Relaxed structures: VSi2 on InAlAs2(110)

The contact is strained to fit the semiconductor's face, in one or more orientations, and the learned potential PET-MAD chose the terminations. DFT then relaxed each cell, with the semiconductor's middle held.

A periodic cell with two interfaces (Al21As48In24Si69V35), relaxed in r2SCAN:
197
Lattice="-8.3112 0 0 -4.1556 -11.8026 0 3.6323 2.0166 38.9766" pbc="T T T"
As -10.389 -10.455 1.039
As -6.233 -10.455 1.039
Al -8.311 -5.901 1.039
Al -4.156 -5.901 1.039
As -6.233 -4.554 1.039
As -2.078 -4.554 1.039
Al -4.156 0 1.039
Al 0 0 1.039
In -10.389 -8.852 3.117
In -6.233 -8.852 3.117
As -8.311 -7.249 3.117
As -4.156 -7.249 3.117
In -6.233 -2.951 3.117
In -2.078 -2.951 3.117
As -8.311 -1.348 3.117
As -4.156 -1.348 3.117
As -10.389 -10.455 5.194
As -6.233 -10.455 5.194
Al -8.311 -5.901 5.194
Al -4.156 -5.901 5.194
As -6.233 -4.554 5.194
As -2.078 -4.554 5.194
Al -4.156 0 5.194
Al 0 0 5.194
As -8.309 -7.328 7.228
As -4.211 -7.346 7.205
In -6.256 -2.861 7.218
In -2.128 -2.862 7.231
In -6.264 -8.961 7.335
In -10.415 -8.883 7.277
As -0.037 -1.28 7.323
As -4.197 -1.255 7.373
Al -8.326 -5.82 9.146
As -2.198 -4.667 9.133
Al -4.28 -5.98 9.217
As -6.251 -4.524 9.224
As -10.473 -10.377 9.447
As -6.276 -10.474 9.53
Al -0.001 -0.061 9.521
Al -4.245 0.098 9.504
As -4.495 -7.252 11.309
In -10.371 -8.656 11.446
As -8.516 -6.537 11.476
In -1.763 -3.755 11.488
As 0.013 -1.563 11.492
In -6.671 -8.908 11.645
In -5.966 -3.397 11.554
As -4.403 -0.602 12.084
Si -5.534 -10.222 13.728
V -4.244 -7.737 13.673
Si -5.45 -5.381 13.697
V -8.715 -5.297 13.743
V -4.279 -3.048 13.717
Si -2.718 -0.633 13.73
Si -6.093 -0.369 13.738
Si -3.023 -10.016 13.771
V -8.717 -9.926 13.796
Si -7.703 -7.588 13.837
Si -2.939 -5.276 13.75
Si -7.511 -2.963 13.781
Si -1.79 -7.624 13.917
Si -1.71 -2.904 13.915
V -0.263 -0.636 13.861
V -6.503 -6.494 15.719
Si -5.219 -8.836 15.757
Si -3.709 -6.496 15.805
Si -7.838 -4.18 15.835
Si -5.177 -4.115 15.772
V -6.516 -1.773 15.762
Si -3.721 -1.758 15.759
Si -5.135 0.597 15.804
V -2.367 0.612 15.84
Si -7.844 -8.91 15.861
V -2.373 -8.868 15.901
Si -9.323 -6.444 15.886
V -2.357 -4.155 15.894
Si -0.977 -1.745 15.916
Si 0.459 0.608 15.863
Si -9.992 -10.088 17.92
Si -7.176 -10 17.931
V -4.449 -10.013 17.904
V -8.6 -7.691 17.919
Si -5.848 -7.706 17.873
Si -3.058 -7.62 17.911
Si -7.162 -5.303 17.891
V -4.439 -5.297 17.887
Si -1.696 -5.349 17.944
Si -5.848 -2.99 17.881
V -0.279 -2.973 17.922
Si -3.055 -2.895 17.891
V -4.437 -0.597 17.887
Si -1.703 -0.612 17.928
Si 1.129 -0.574 17.902
Si -3.052 -10.065 19.983
V -8.601 -10.03 19.983
Si -5.833 -10.011 19.995
Si -7.183 -7.706 19.969
V -4.45 -7.679 19.966
Si -1.694 -7.655 19.978
V -8.584 -5.313 19.963
Si -5.84 -5.275 19.968
Si -3.065 -5.339 19.978
Si -7.182 -2.981 19.981
V -4.448 -2.945 19.961
Si -1.698 -2.922 19.973
Si -5.839 -0.554 19.985
Si -3.055 -0.612 19.991
V -0.279 -0.592 19.977
V -6.516 -6.488 22.042
Si -3.696 -6.516 22.038
Si -1.03 -6.484 22.035
Si -5.194 -4.114 22.042
Si -3.704 -1.783 22.047
Si -1.047 -1.752 22.044
Si -7.845 -8.866 22.053
V -2.365 -8.864 22.07
Si -5.206 -8.832 22.056
Si -7.856 -4.146 22.06
V -2.387 -4.136 22.054
V -6.52 -1.764 22.078
Si -5.196 0.611 22.082
V -2.373 0.594 22.082
Si 0.464 0.579 22.076
V -4.429 -5.289 24.044
V -4.418 -9.951 24.114
V -8.605 -7.682 24.091
Si -3.032 -7.634 24.132
Si -7.173 -5.294 24.126
Si -1.695 -5.347 24.097
Si -3.031 -2.909 24.148
V -0.292 -2.915 24.097
V -4.453 -0.627 24.113
Si -9.976 -10.009 24.191
Si -7.183 -9.947 24.183
Si -5.832 -7.648 24.164
Si -5.823 -2.999 24.173
Si -1.706 -0.66 24.157
Si 1.122 -0.59 24.165
V -4.4 -7.678 26.136
V -0.317 -5.337 26.119
Si -5.706 -10.29 26.197
Si -3.162 -10.265 26.194
Si -1.662 -7.355 26.17
Si -7.278 -7.348 26.175
Si -3.132 -5.358 26.165
Si -1.642 -3.357 26.16
Si -7.252 -3.317 26.157
V -4.394 -3.072 26.168
V -0.286 -0.6 26.165
Si -5.774 -0.33 26.176
Si -3.128 -0.331 26.171
V -8.577 -10.044 26.268
Al -5.777 -5.352 26.435
As -6.35 -1.919 27.739
As -2.485 -1.918 27.714
As -6.494 -8.803 27.796
As -2.416 -8.78 27.827
As -0.536 -5.202 29.301
As -4.735 -5.133 29.369
As -4.588 0.836 29.545
As -0.461 0.819 29.599
In -6.785 -6.699 29.849
In -2.644 -6.687 29.753
In -2.529 -0.635 30.109
In 1.625 -0.617 30.064
Al -4.716 -3.964 31.618
Al -0.529 -3.979 31.562
Al -8.81 -9.767 31.673
Al -4.631 -9.787 31.701
As -2.581 -8.414 31.723
As -6.771 -2.603 31.735
As -2.614 -2.639 31.744
As -6.718 -8.456 31.756
In -6.757 -6.835 33.782
In -2.601 -6.835 33.782
As -4.679 -5.232 33.782
As -0.523 -5.232 33.782
In -2.601 -0.934 33.782
In 1.554 -0.934 33.782
As -4.679 0.669 33.782
As -0.523 0.669 33.782
Al -8.835 -9.786 35.86
Al -4.679 -9.786 35.86
As -6.757 -8.438 35.86
As -2.601 -8.438 35.86
Al -4.679 -3.885 35.86
Al -0.523 -3.885 35.86
As -2.601 -2.537 35.86
As 1.554 -2.537 35.86
In -6.757 -6.835 37.938
In -2.601 -6.835 37.938
As -4.679 -5.232 37.938
As -0.523 -5.232 37.938
In -2.601 -0.934 37.938
In 1.554 -0.934 37.938
As -4.679 0.669 37.938
As -0.523 0.669 37.938
